Relaxed structures from a DFT study of Pt on Mo's site beside an adatom of H in free-standing monolayer 2H-MoS2

They can include metastable forms and reference structures, such as a clean host or a free molecule. Learned potentials proposed many of the starting structures, and made any amorphous part.

A slab (HMo80PtS162, charge +1), relaxed in r2SCAN+rVV10:
244
Lattice="28.5506 0 0 -14.2753 24.7256 0 0 0 19" pbc="T T F"
S 3.201 1.848 7.309
S 6.372 1.836 7.328
S 9.536 1.834 7.348
S -0.029 2.009 7.256
S 4.776 4.6 7.328
S 7.947 4.588 7.343
S 1.6 4.657 7.312
S 6.356 7.342 7.348
S 3.183 7.358 7.343
S -12.55 23.695 7.256
S -9.442 23.783 7.312
S -6.312 23.803 7.343
S 12.701 1.832 7.366
S 15.866 1.831 7.385
S 19.03 1.829 7.405
S 22.188 1.822 7.427
S 25.339 1.795 7.444
S -1.619 4.626 7.351
S 11.114 4.583 7.358
S 14.281 4.58 7.374
S 17.446 4.578 7.388
S 20.609 4.576 7.4
S 23.767 4.572 7.399
S -3.192 7.341 7.373
S 9.526 7.334 7.359
S 12.694 7.329 7.37
S 15.861 7.326 7.38
S 19.028 7.325 7.386
S 22.193 7.327 7.385
S -0.008 7.357 7.351
S -4.768 10.078 7.375
S -1.593 10.086 7.365
S 1.587 10.092 7.358
S 4.765 10.091 7.359
S 7.937 10.083 7.366
S 11.107 10.077 7.374
S 14.275 10.073 7.38
S 17.444 10.071 7.382
S 20.613 10.073 7.38
S -6.348 12.819 7.375
S -3.175 12.824 7.371
S 0 12.829 7.368
S 3.176 12.832 7.371
S 6.348 12.83 7.377
S 9.519 12.824 7.385
S 12.688 12.82 7.388
S 15.857 12.816 7.386
S 19.03 12.815 7.38
S -7.931 15.557 7.375
S -4.757 15.564 7.371
S -1.583 15.57 7.372
S 1.59 15.574 7.378
S 4.762 15.575 7.389
S 7.931 15.571 7.399
S 11.099 15.565 7.405
S 14.267 15.56 7.4
S 17.442 15.556 7.385
S -9.514 18.291 7.373
S -6.338 18.303 7.365
S -3.165 18.311 7.368
S 0.007 18.316 7.378
S 3.179 18.319 7.394
S 6.349 18.32 7.413
S 9.513 18.315 7.428
S 12.672 18.304 7.427
S 15.843 18.297 7.399
S -11.079 21.01 7.351
S -7.908 21.04 7.351
S 14.224 21.047 7.444
S -4.742 21.054 7.358
S -1.575 21.06 7.371
S 1.594 21.063 7.388
S 4.765 21.064 7.413
S 7.936 21.066 7.449
S -3.154 23.807 7.359
S 0.01 23.809 7.377
S 3.175 23.808 7.399
S 6.342 23.806 7.428
S 11.1 21.068 7.482
S 9.52 23.804 7.482
S 12.788 23.867 7.732
Pt 0.47 0.271 8.723
Mo 1.591 2.836 8.847
Mo -11.024 24.686 8.847
Mo 6.373 0 8.888
Mo 9.532 0.002 8.907
Mo 12.694 0.001 8.924
Mo 15.857 0.001 8.944
Mo 14.274 2.75 8.932
Mo 4.778 2.759 8.871
Mo 7.943 2.752 8.895
Mo 11.109 2.75 8.914
Mo 17.439 2.75 8.95
Mo 26.904 2.823 8.917
Mo -3.187 5.516 8.934
Mo 0.003 5.523 8.898
Mo 3.187 5.519 8.888
Mo 6.355 5.503 8.895
Mo 9.523 5.498 8.909
Mo 12.69 5.496 8.924
Mo 15.857 5.497 8.938
Mo 19.024 5.499 8.948
Mo 7.936 8.245 8.914
Mo 11.105 8.242 8.924
Mo 14.274 8.241 8.933
Mo 17.443 8.242 8.939
Mo 20.612 8.246 8.94
Mo -1.593 8.256 8.919
Mo 1.59 8.257 8.906
Mo 4.768 8.254 8.907
Mo 23.782 8.252 8.935
Mo -3.176 10.994 8.927
Mo -0.001 10.996 8.92
Mo 3.175 10.996 8.919
Mo 6.348 10.992 8.924
Mo 9.518 10.987 8.932
Mo 12.689 10.985 8.938
Mo 15.86 10.985 8.939
Mo 19.03 10.987 8.938
Mo 22.201 10.991 8.934
Mo -4.76 13.736 8.929
Mo -1.587 13.738 8.926
Mo 1.586 13.739 8.929
Mo 4.759 13.737 8.935
Mo 7.93 13.732 8.944
Mo 11.101 13.727 8.95
Mo 14.274 13.726 8.948
Mo 17.447 13.728 8.941
Mo 20.619 13.731 8.934
Mo -6.342 16.478 8.927
Mo -3.171 16.482 8.926
Mo 0 16.484 8.932
Mo 3.171 16.483 8.943
Mo 19.037 16.47 8.935
Mo -11.092 19.207 8.934
Mo -7.922 19.219 8.919
Mo -4.753 19.227 8.92
Mo -1.584 19.23 8.929
Mo 1.585 19.23 8.943
Mo 15.897 21.888 8.917
Mo -9.491 21.967 8.898
Mo -6.329 21.974 8.906
Mo -3.166 21.977 8.919
Mo 0 21.978 8.935
Mo 19.02 0.002 8.967
Mo 22.177 0.002 9.003
Mo 20.603 2.753 8.969
Mo 23.764 2.757 8.98
Mo 22.192 5.505 8.951
Mo 6.341 16.479 8.957
Mo 9.511 16.471 8.967
Mo 12.685 16.467 8.969
Mo 15.863 16.467 8.951
Mo 4.754 19.228 8.963
Mo 7.923 19.221 8.987
Mo 11.09 19.205 9.003
Mo 14.27 19.202 8.98
Mo 3.167 21.978 8.957
Mo 6.332 21.976 8.987
Mo 9.5 21.969 9.034
Mo 25.301 0.005 9.091
Mo 12.655 21.909 9.091
S 3.179 1.835 10.397
S 6.35 1.839 10.44
S -0.009 1.872 10.381
S 1.603 4.608 10.444
S 4.768 4.58 10.44
S -12.658 23.782 10.381
S -9.483 23.81 10.444
S 9.518 1.835 10.462
S 12.683 1.834 10.48
S 15.848 1.835 10.498
S 19.011 1.839 10.519
S 22.175 1.853 10.542
S 25.37 1.897 10.545
S -1.578 4.628 10.479
S 7.933 4.58 10.455
S 11.1 4.58 10.472
S 14.267 4.581 10.488
S 17.435 4.585 10.502
S 20.605 4.595 10.512
S 23.78 4.61 10.51
S -3.175 7.347 10.487
S 0.007 7.343 10.463
S 3.182 7.337 10.457
S 6.348 7.325 10.462
S 9.516 7.323 10.472
S 12.685 7.324 10.484
S 15.855 7.327 10.493
S 19.026 7.333 10.499
S 22.198 7.341 10.499
S -4.761 10.083 10.489
S -1.585 10.081 10.479
S 1.588 10.078 10.472
S 4.76 10.074 10.473
S 7.93 10.067 10.48
S 11.101 10.065 10.488
S 14.273 10.067 10.494
S 17.445 10.072 10.496
S 20.617 10.078 10.494
S -6.343 12.821 10.489
S -3.172 12.823 10.484
S -0.001 12.821 10.481
S 3.17 12.817 10.484
S 6.341 12.812 10.491
S 9.513 12.807 10.498
S 12.688 12.806 10.502
S 15.864 12.81 10.499
S 19.036 12.816 10.494
S 7.921 15.55 10.513
S 11.098 15.544 10.519
S 14.282 15.547 10.512
S -7.924 15.561 10.489
S -4.756 15.567 10.484
S -1.588 15.567 10.485
S 1.58 15.564 10.491
S 4.75 15.558 10.502
S 17.457 15.554 10.499
S -9.5 18.302 10.487
S -6.338 18.312 10.479
S -3.173 18.314 10.481
S -0.007 18.312 10.491
S 3.16 18.308 10.507
S 6.327 18.299 10.526
S 9.497 18.28 10.542
S 12.692 18.278 10.543
S 15.882 18.289 10.511
S -11.057 21.045 10.479
S 14.327 21.022 10.545
S -7.913 21.06 10.463
S -4.754 21.062 10.472
S -1.59 21.062 10.484
S 1.574 21.06 10.502
S 4.736 21.056 10.526
S -6.331 23.812 10.457
S -3.171 23.811 10.473
S -0.009 23.811 10.491
S 3.151 23.81 10.513
S 6.304 23.81 10.542
S 7.895 21.042 10.559
S 11.056 20.99 10.6
S 9.431 23.805 10.6
S 12.59 23.753 10.766
H 11.782 23.286 11.744

A slab (HMo35PtS72, net moment 1 μB), relaxed in rev-vdW-DF2:
109
Lattice="19.0201 0 0 -9.5101 16.4719 0 0 0 19" pbc="T T F"
S 3.191 1.843 7.344
S -0.048 2.01 7.281
S 1.593 4.653 7.346
S -7.763 15.418 7.264
S -4.67 15.522 7.34
S 6.358 1.831 7.373
S 9.515 1.828 7.403
S 12.663 1.823 7.429
S 15.795 1.81 7.445
S -1.619 4.624 7.37
S 4.762 4.592 7.375
S 7.927 4.58 7.396
S 11.088 4.575 7.41
S 14.246 4.576 7.416
S -3.18 7.333 7.398
S -0.003 7.347 7.39
S 3.177 7.349 7.392
S 6.34 7.33 7.404
S 9.503 7.321 7.411
S 12.673 7.32 7.407
S -4.747 10.051 7.397
S -1.576 10.069 7.397
S 1.595 10.081 7.407
S 4.759 10.082 7.423
S 7.911 10.064 7.429
S 11.083 10.055 7.414
S -6.304 12.755 7.368
S -3.141 12.791 7.385
S 0.021 12.81 7.406
S 3.19 12.824 7.442
S 9.466 12.793 7.446
S -1.553 15.548 7.389
S 1.598 15.553 7.42
S 6.352 12.832 7.476
S 4.774 15.563 7.475
S 8.054 15.642 7.731
Pt 0.515 0.274 8.748
Mo 4.761 2.749 8.924
Mo 1.574 2.834 8.888
Mo 17.335 2.826 8.95
Mo -0.003 5.512 8.944
Mo 3.173 5.509 8.945
Mo 11.131 13.611 8.944
Mo -4.728 13.71 8.94
Mo -6.254 16.415 8.883
Mo -3.146 16.466 8.942
Mo 9.512 -0.001 8.974
Mo 7.922 2.744 8.959
Mo 11.079 2.748 8.984
Mo 14.228 2.758 9.001
Mo -3.179 5.514 8.97
Mo 6.336 5.492 8.96
Mo 9.503 5.49 8.974
Mo 12.668 5.498 8.979
Mo -1.588 8.244 8.966
Mo 1.586 8.246 8.965
Mo 4.754 8.239 8.976
Mo 7.919 8.228 8.985
Mo 11.092 8.229 8.979
Mo 14.263 8.235 8.973
Mo -6.324 10.961 8.969
Mo -3.162 10.973 8.964
Mo 0.004 10.982 8.974
Mo 3.169 10.982 8.994
Mo 6.331 10.971 9.012
Mo 9.503 10.956 8.999
Mo -1.573 13.721 8.963
Mo 1.584 13.726 8.993
Mo 4.751 13.728 9.04
Mo 3.15 16.47 9.011
Mo 15.781 0.035 9.094
Mo 7.913 13.67 9.091
S -0.036 1.847 10.412
S 3.155 1.818 10.449
S -7.891 15.51 10.423
S 6.326 1.829 10.509
S 9.49 1.831 10.542
S -1.587 4.615 10.537
S 1.585 4.59 10.507
S 4.746 4.563 10.51
S 7.913 4.57 10.532
S 11.082 4.582 10.547
S 14.251 4.604 10.55
S -3.171 7.334 10.542
S -0.001 7.325 10.526
S 3.165 7.318 10.532
S 6.331 7.307 10.543
S 9.507 7.312 10.547
S 12.678 7.323 10.547
S 11.109 10.048 10.55
S -4.743 10.06 10.541
S -1.583 10.066 10.539
S 1.578 10.06 10.548
S -6.298 12.789 10.532
S -3.16 12.806 10.525
S -0.007 12.807 10.548
S -4.729 15.547 10.504
S -1.586 15.554 10.531
S 12.645 1.843 10.569
S 15.818 1.901 10.584
S 4.741 10.048 10.564
S 7.921 10.039 10.569
S 3.149 12.801 10.577
S 6.31 12.761 10.617
S 9.557 12.77 10.575
S 1.558 15.554 10.564
S 4.688 15.561 10.619
S 7.86 15.531 10.753
H 7.042 15.052 11.736

A slab (HMo80PtS162, net moment 1 μB), relaxed in r2SCAN+rVV10:
244
Lattice="28.5506 0 0 -14.2753 24.7256 0 0 0 19" pbc="T T F"
S 3.196 1.843 7.34
S -0.053 1.983 7.301
S 1.587 4.647 7.348
S -12.511 23.671 7.26
S -9.419 23.772 7.335
S 6.37 1.833 7.362
S 9.534 1.831 7.382
S 12.697 1.832 7.397
S 15.86 1.832 7.41
S 19.023 1.831 7.427
S 22.175 1.825 7.449
S -1.629 4.626 7.377
S 4.767 4.595 7.367
S 7.94 4.585 7.38
S 11.109 4.582 7.392
S 14.275 4.581 7.404
S 17.441 4.581 7.414
S 20.605 4.581 7.425
S 23.764 4.587 7.429
S -3.192 7.349 7.406
S 6.348 7.337 7.386
S 9.519 7.332 7.393
S 12.689 7.329 7.401
S 15.858 7.328 7.408
S 19.026 7.329 7.414
S 22.193 7.335 7.415
S -0.012 7.353 7.391
S 3.175 7.351 7.383
S -4.765 10.083 7.408
S -1.592 10.087 7.402
S 1.584 10.088 7.396
S 4.76 10.085 7.396
S 7.932 10.08 7.399
S 11.102 10.077 7.404
S 14.272 10.075 7.407
S 17.443 10.074 7.409
S 20.614 10.077 7.41
S -6.344 12.82 7.406
S -3.171 12.824 7.405
S 0.001 12.827 7.403
S 3.174 12.828 7.404
S 6.346 12.827 7.407
S 9.516 12.824 7.41
S 12.686 12.822 7.412
S 15.858 12.819 7.411
S 19.032 12.817 7.408
S -7.923 15.555 7.403
S -4.75 15.561 7.402
S -1.58 15.567 7.404
S 1.591 15.57 7.407
S 4.762 15.573 7.413
S 7.931 15.573 7.42
S 11.1 15.57 7.424
S 14.269 15.564 7.42
S 17.447 15.558 7.409
S -9.5 18.284 7.397
S -6.327 18.298 7.394
S -3.159 18.307 7.399
S 0.009 18.313 7.406
S 3.178 18.317 7.416
S 6.349 18.322 7.43
S 9.515 18.324 7.442
S 12.674 18.313 7.443
S 15.851 18.3 7.418
S -11.056 20.996 7.367
S -7.891 21.031 7.377
S -4.734 21.049 7.388
S -1.572 21.057 7.399
S 1.593 21.06 7.411
S 4.763 21.064 7.43
S -6.301 23.798 7.374
S -3.151 23.805 7.39
S 0.008 23.807 7.404
S 3.171 23.808 7.419
S 6.339 23.807 7.442
S 25.309 1.814 7.462
S 7.94 21.074 7.463
S 11.107 21.085 7.494
S 14.229 21.054 7.455
S 9.525 23.82 7.496
S 12.812 23.903 7.758
Pt 0.534 0.253 8.741
Mo 9.537 -0.002 8.939
Mo 7.941 2.748 8.93
Mo 11.106 2.749 8.947
Mo 1.574 2.827 8.878
Mo 4.773 2.751 8.904
Mo 26.85 2.828 8.948
Mo -0.007 5.515 8.934
Mo 3.175 5.511 8.926
Mo 6.347 5.499 8.933
Mo 9.518 5.496 8.944
Mo 4.761 8.249 8.945
Mo 7.931 8.244 8.949
Mo 1.585 8.255 8.946
Mo -7.911 19.212 8.947
Mo 15.916 21.87 8.928
Mo -9.474 21.956 8.921
Mo -6.318 21.968 8.936
Mo -3.16 21.974 8.95
Mo -11.002 24.667 8.866
Mo -7.891 24.718 8.918
Mo 12.695 -0.001 8.954
Mo 15.856 0 8.968
Mo 19.017 0 8.986
Mo 22.171 -0.002 9.019
Mo 14.271 2.749 8.96
Mo 17.434 2.751 8.973
Mo 20.593 2.755 8.991
Mo 23.746 2.766 9.004
Mo -3.186 5.529 8.966
Mo 12.686 5.497 8.955
Mo 15.854 5.498 8.965
Mo 19.02 5.502 8.974
Mo 22.185 5.513 8.978
Mo 11.101 8.243 8.955
Mo 14.27 8.243 8.961
Mo 17.44 8.246 8.966
Mo -4.77 8.259 8.967
Mo -1.596 8.259 8.956
Mo 20.61 8.251 8.969
Mo -6.349 10.995 8.965
Mo -3.175 10.998 8.962
Mo -0.001 10.996 8.957
Mo 3.172 10.994 8.955
Mo 6.345 10.992 8.957
Mo 9.515 10.989 8.96
Mo 12.686 10.988 8.964
Mo 15.858 10.988 8.965
Mo 19.029 10.99 8.965
Mo -7.928 13.732 8.963
Mo -4.756 13.736 8.962
Mo -1.584 13.738 8.961
Mo 1.587 13.739 8.961
Mo 4.758 13.737 8.964
Mo 7.929 13.735 8.968
Mo 11.1 13.733 8.971
Mo 14.274 13.731 8.97
Mo 17.448 13.73 8.965
Mo -9.506 16.467 8.96
Mo -6.335 16.475 8.957
Mo -3.166 16.48 8.959
Mo 0.003 16.483 8.962
Mo 3.172 16.483 8.968
Mo 6.342 16.483 8.977
Mo 9.512 16.479 8.984
Mo 12.686 16.474 8.985
Mo 15.866 16.47 8.971
Mo -11.078 19.201 8.955
Mo -4.745 19.223 8.951
Mo -1.579 19.227 8.958
Mo 1.587 19.229 8.967
Mo 4.755 19.229 8.981
Mo 7.924 19.228 9.001
Mo 11.093 19.219 9.015
Mo 14.274 19.209 8.994
Mo 0.003 21.976 8.962
Mo 3.167 21.976 8.976
Mo 6.331 21.978 9.001
Mo 9.505 21.98 9.045
Mo 25.295 0.048 9.105
Mo 12.667 21.929 9.096
S -0.041 1.822 10.377
S 3.17 1.819 10.422
S -12.63 23.759 10.398
S 6.346 1.831 10.472
S 9.517 1.831 10.495
S 12.684 1.832 10.51
S 15.847 1.833 10.523
S 19.006 1.837 10.54
S -1.592 4.623 10.519
S 1.587 4.59 10.479
S 4.758 4.57 10.475
S 7.928 4.576 10.49
S 11.098 4.579 10.505
S 14.266 4.581 10.516
S 17.432 4.585 10.527
S 20.6 4.596 10.536
S 23.772 4.62 10.535
S 0 7.336 10.499
S 3.174 7.329 10.495
S 6.343 7.322 10.498
S 9.513 7.323 10.505
S 12.683 7.326 10.513
S 15.852 7.329 10.52
S 19.022 7.336 10.526
S 22.194 7.346 10.528
S -3.179 7.353 10.522
S -4.762 10.087 10.522
S -1.586 10.083 10.516
S 1.586 10.076 10.51
S 4.758 10.073 10.509
S 7.928 10.069 10.511
S 11.099 10.069 10.516
S 14.27 10.072 10.519
S 17.442 10.075 10.522
S 20.614 10.081 10.523
S -6.343 12.823 10.52
S -3.17 12.825 10.519
S 0.001 12.823 10.516
S 3.172 12.819 10.516
S 6.342 12.816 10.519
S 9.513 12.813 10.522
S 12.687 12.814 10.524
S 15.862 12.815 10.523
S 19.035 12.819 10.521
S -7.92 15.56 10.518
S -4.751 15.566 10.516
S -1.583 15.567 10.517
S 1.585 15.566 10.52
S 4.754 15.563 10.526
S 7.924 15.558 10.532
S 11.099 15.554 10.536
S 14.281 15.555 10.531
S 17.457 15.557 10.522
S -9.493 18.298 10.512
S -6.33 18.308 10.509
S -3.166 18.312 10.513
S 0 18.312 10.519
S 3.165 18.31 10.529
S 6.332 18.306 10.542
S 15.884 18.295 10.527
S -11.045 21.034 10.5
S -7.903 21.052 10.491
S -4.746 21.058 10.503
S -1.584 21.059 10.513
S 1.578 21.059 10.525
S 4.739 21.056 10.543
S -9.47 23.797 10.47
S -6.323 23.805 10.489
S -3.166 23.808 10.505
S -0.006 23.808 10.518
S 3.153 23.808 10.533
S 22.161 1.849 10.561
S 25.334 1.912 10.576
S 9.501 18.293 10.556
S 12.693 18.29 10.555
S 11.067 21.011 10.607
S 14.329 21.033 10.553
S 7.902 21.051 10.57
S 6.303 23.808 10.56
S 9.437 23.816 10.614
S 12.608 23.788 10.758
H 11.808 23.315 11.74

A slab (HMo35PtS72, charge -1), relaxed in rev-vdW-DF2:
109
Lattice="19.0201 0 0 -9.5101 16.4719 0 0 0 19" pbc="T T F"
S 3.186 1.84 7.34
S -0.059 2.036 7.269
S 1.593 4.669 7.339
S -7.777 15.403 7.27
S -4.671 15.517 7.338
S 6.356 1.825 7.377
S 9.515 1.824 7.409
S 12.663 1.817 7.438
S 15.79 1.806 7.449
S -1.622 4.646 7.36
S 4.758 4.592 7.377
S 7.926 4.576 7.401
S 11.09 4.571 7.417
S 14.249 4.578 7.421
S -3.177 7.342 7.399
S 6.337 7.328 7.409
S 9.503 7.319 7.417
S 12.676 7.318 7.412
S -0.002 7.359 7.39
S 3.177 7.356 7.394
S -4.74 10.05 7.399
S -1.571 10.074 7.4
S 1.597 10.087 7.411
S 4.757 10.084 7.427
S 7.905 10.058 7.437
S 11.09 10.051 7.421
S -6.298 12.745 7.36
S -3.138 12.791 7.39
S 0.024 12.812 7.411
S 9.459 12.772 7.449
S -1.551 15.545 7.394
S 1.602 15.55 7.428
S 3.196 12.826 7.452
S 6.358 12.835 7.481
S 4.784 15.561 7.481
S 8.088 15.652 7.748
Pt 0.528 0.305 8.723
Mo 4.755 2.745 8.922
Mo 1.573 2.851 8.876
Mo 17.318 2.852 8.94
Mo -0.004 5.522 8.94
Mo 3.169 5.516 8.944
Mo 11.129 13.572 8.94
Mo -4.73 13.708 8.94
Mo -6.254 16.408 8.876
Mo -3.149 16.458 8.944
Mo 7.919 2.74 8.962
Mo 11.079 2.744 8.99
Mo 14.231 2.757 9.004
Mo -3.173 5.527 8.971
Mo 6.332 5.488 8.962
Mo 9.502 5.486 8.978
Mo 12.67 5.496 8.982
Mo -4.752 8.238 8.976
Mo 4.752 8.241 8.98
Mo 7.916 8.223 8.989
Mo 11.095 8.224 8.982
Mo -1.586 8.251 8.968
Mo 1.587 8.252 8.968
Mo 9.503 10.946 9.004
Mo -6.31 10.961 8.971
Mo -3.157 10.972 8.968
Mo 0.006 10.985 8.979
Mo 3.169 10.982 9
Mo 6.323 10.973 9.018
Mo -1.57 13.72 8.968
Mo 1.585 13.725 9
Mo 4.76 13.729 9.047
Mo 0.002 16.466 8.98
Mo 3.154 16.461 9.018
Mo 15.78 0.042 9.1
Mo 7.927 13.645 9.1
S 3.144 1.815 10.439
S -0.049 1.85 10.385
S -7.933 15.505 10.384
S 6.318 1.824 10.508
S 9.488 1.828 10.546
S -1.586 4.627 10.538
S 1.581 4.595 10.503
S 4.739 4.559 10.508
S 7.909 4.567 10.534
S 11.084 4.579 10.55
S 14.257 4.607 10.55
S -3.166 7.34 10.546
S 0 7.331 10.526
S 3.163 7.321 10.534
S 6.327 7.303 10.545
S 9.507 7.309 10.55
S 12.682 7.322 10.549
S 11.118 10.043 10.549
S -4.736 10.06 10.546
S -1.58 10.069 10.543
S -6.296 12.785 10.538
S -3.161 12.807 10.526
S -4.74 15.543 10.504
S -1.589 15.551 10.534
S 12.648 1.839 10.571
S 15.821 1.906 10.582
S 4.739 10.047 10.57
S 7.916 10.034 10.571
S 1.578 10.063 10.553
S 9.561 12.748 10.582
S -0.006 12.807 10.553
S 3.154 12.802 10.581
S 6.315 12.76 10.628
S 1.56 15.552 10.57
S 4.698 15.56 10.629
S 7.893 15.538 10.74
H 7.077 15.067 11.731

A slab (HMo80PtS162, charge -1), relaxed in r2SCAN+rVV10:
244
Lattice="28.5506 0 0 -14.2753 24.7256 0 0 0 19" pbc="T T F"
S 3.189 1.841 7.331
S -0.06 2.032 7.272
S 1.589 4.674 7.332
S -12.546 23.658 7.272
S -9.432 23.765 7.332
S 6.363 1.826 7.362
S 9.529 1.827 7.386
S 12.695 1.828 7.403
S 15.862 1.828 7.416
S 19.027 1.826 7.432
S 4.763 4.598 7.362
S 7.936 4.582 7.381
S 11.106 4.578 7.397
S 14.275 4.577 7.409
S 17.444 4.576 7.419
S 20.609 4.577 7.427
S 23.769 4.589 7.427
S -1.632 4.657 7.361
S 6.347 7.339 7.386
S 9.518 7.329 7.397
S 12.688 7.326 7.406
S 15.858 7.324 7.413
S 19.028 7.326 7.417
S 22.194 7.337 7.414
S -3.193 7.365 7.399
S -0.012 7.373 7.382
S 3.176 7.366 7.376
S -4.765 10.091 7.406
S -1.592 10.101 7.397
S 1.585 10.101 7.392
S 4.761 10.093 7.396
S 7.931 10.08 7.403
S 11.101 10.074 7.409
S 14.272 10.072 7.413
S 17.444 10.071 7.414
S 20.616 10.077 7.412
S -6.342 12.822 7.408
S -3.17 12.832 7.405
S 0.002 12.837 7.403
S 3.175 12.836 7.405
S 6.345 12.83 7.411
S 9.514 12.823 7.416
S 12.685 12.819 7.419
S 15.859 12.815 7.416
S 19.035 12.815 7.412
S -7.919 15.553 7.406
S -4.748 15.564 7.405
S -1.578 15.573 7.406
S 1.592 15.576 7.411
S 4.761 15.576 7.419
S 7.928 15.572 7.427
S 11.095 15.565 7.432
S 14.268 15.559 7.427
S 17.451 15.553 7.414
S -9.493 18.278 7.399
S -6.324 18.297 7.397
S -3.157 18.309 7.403
S 0.01 18.316 7.411
S 3.179 18.319 7.423
S 6.348 18.322 7.437
S 9.51 18.32 7.448
S 15.859 18.29 7.427
S -11.058 20.984 7.361
S -7.896 21.028 7.382
S -4.735 21.048 7.392
S -1.572 21.057 7.405
S 1.595 21.061 7.419
S 4.766 21.062 7.437
S -6.308 23.793 7.377
S -3.154 23.802 7.396
S 0.008 23.806 7.411
S 3.175 23.806 7.427
S 6.345 23.802 7.448
S 22.181 1.819 7.451
S 25.314 1.809 7.458
S 12.666 18.3 7.451
S 14.223 21.018 7.458
S 7.946 21.071 7.472
S 11.117 21.08 7.498
S 9.539 23.813 7.498
S 12.857 23.907 7.767
Pt 0.535 0.309 8.712
Mo 7.934 2.744 8.93
Mo 4.764 2.75 8.897
Mo 1.574 2.856 8.858
Mo 26.845 2.861 8.929
Mo -0.007 5.536 8.922
Mo 3.173 5.527 8.918
Mo 6.343 5.499 8.93
Mo 9.514 5.493 8.946
Mo 1.586 8.269 8.939
Mo 4.761 8.256 8.943
Mo 15.9 21.818 8.929
Mo -9.484 21.951 8.922
Mo -6.321 21.965 8.94
Mo -11.015 24.661 8.858
Mo -7.902 24.71 8.918
Mo -4.745 24.72 8.943
Mo 15.858 -0.002 8.974
Mo 11.103 2.745 8.951
Mo 14.271 2.746 8.965
Mo 17.437 2.747 8.978
Mo 20.599 2.752 8.992
Mo 23.755 2.765 9
Mo -3.182 5.547 8.958
Mo 12.685 5.493 8.959
Mo 15.855 5.494 8.969
Mo 19.024 5.499 8.976
Mo 22.19 5.513 8.976
Mo 7.928 8.243 8.95
Mo 11.099 8.239 8.959
Mo 14.271 8.239 8.966
Mo 17.442 8.242 8.97
Mo -4.768 8.267 8.965
Mo -1.596 8.274 8.95
Mo 20.612 8.251 8.97
Mo -6.347 10.997 8.966
Mo -3.174 11.006 8.961
Mo 0 11.006 8.955
Mo 3.173 11.002 8.955
Mo 6.344 10.994 8.959
Mo 9.513 10.986 8.965
Mo 12.685 10.984 8.969
Mo 15.859 10.984 8.97
Mo 19.032 10.988 8.969
Mo -7.925 13.73 8.966
Mo -4.754 13.739 8.963
Mo -1.583 13.744 8.962
Mo 1.588 13.744 8.963
Mo 4.758 13.741 8.968
Mo 7.927 13.734 8.974
Mo 11.097 13.728 8.978
Mo 14.274 13.726 8.976
Mo 17.451 13.725 8.97
Mo -9.5 16.463 8.965
Mo -6.331 16.474 8.961
Mo -3.164 16.482 8.962
Mo 0.004 16.486 8.967
Mo 3.172 16.485 8.974
Mo 6.34 16.482 8.984
Mo 9.508 16.476 8.992
Mo 12.683 16.464 8.992
Mo 15.869 16.461 8.976
Mo -11.063 19.197 8.958
Mo -7.908 19.207 8.95
Mo -4.744 19.222 8.955
Mo -1.579 19.228 8.963
Mo 1.587 19.23 8.974
Mo 4.755 19.229 8.989
Mo 7.923 19.224 9.008
Mo 11.082 19.215 9.021
Mo 14.272 19.19 9
Mo -3.161 21.972 8.955
Mo 0.003 21.975 8.968
Mo 3.169 21.975 8.984
Mo 6.334 21.975 9.008
Mo 9.516 21.978 9.05
Mo -1.582 24.722 8.959
Mo 4.747 24.722 8.992
Mo 7.906 24.715 9.021
Mo 25.306 0.046 9.101
Mo 12.693 21.893 9.101
S 3.154 1.821 10.407
S -0.046 1.853 10.352
S -12.694 23.759 10.352
S 6.333 1.827 10.467
S 9.509 1.829 10.497
S 12.68 1.83 10.514
S 15.849 1.831 10.529
S 19.013 1.834 10.543
S -1.589 4.643 10.509
S 1.585 4.607 10.468
S 4.749 4.571 10.467
S 7.92 4.573 10.489
S 11.093 4.575 10.507
S 14.265 4.578 10.52
S 17.436 4.582 10.53
S 20.608 4.593 10.536
S 23.782 4.623 10.529
S 3.172 7.339 10.49
S 6.338 7.321 10.496
S 9.509 7.319 10.507
S 12.681 7.322 10.517
S 15.854 7.325 10.524
S 19.027 7.333 10.528
S 22.2 7.346 10.526
S -3.176 7.365 10.518
S 0.001 7.35 10.491
S -4.759 10.092 10.521
S -1.585 10.093 10.513
S 1.586 10.085 10.507
S 4.756 10.077 10.509
S 7.925 10.067 10.514
S 11.097 10.065 10.52
S 14.271 10.068 10.524
S 17.445 10.072 10.525
S 20.618 10.08 10.525
S -6.339 12.824 10.523
S -3.168 12.83 10.52
S 0.002 12.828 10.517
S 3.17 12.823 10.519
S 6.339 12.816 10.524
S 9.51 12.81 10.529
S 12.686 12.809 10.53
S 15.864 12.811 10.527
S 19.039 12.816 10.525
S 11.095 15.549 10.543
S -7.915 15.558 10.521
S -4.749 15.567 10.52
S -1.582 15.57 10.521
S 1.585 15.568 10.525
S 4.752 15.563 10.532
S 7.921 15.556 10.539
S 14.282 15.55 10.536
S 17.462 15.552 10.526
S -9.485 18.292 10.518
S -6.327 18.307 10.513
S -3.165 18.313 10.517
S 0 18.314 10.525
S 3.165 18.311 10.536
S 15.895 18.284 10.529
S -11.049 21.028 10.509
S -7.91 21.051 10.491
S -4.749 21.057 10.507
S -1.585 21.06 10.519
S 1.579 21.059 10.532
S -9.493 23.794 10.468
S -6.333 23.803 10.491
S -3.171 23.806 10.509
S -0.006 23.808 10.524
S 3.157 23.807 10.539
S 22.173 1.845 10.558
S 25.35 1.914 10.563
S 6.331 18.305 10.55
S 9.498 18.29 10.564
S 12.685 18.28 10.558
S 11.077 21.008 10.616
S 14.332 20.997 10.563
S 4.742 21.056 10.55
S 7.91 21.05 10.574
S 6.313 23.806 10.564
S 9.456 23.815 10.616
S 12.646 23.785 10.739
H 11.846 23.323 11.728
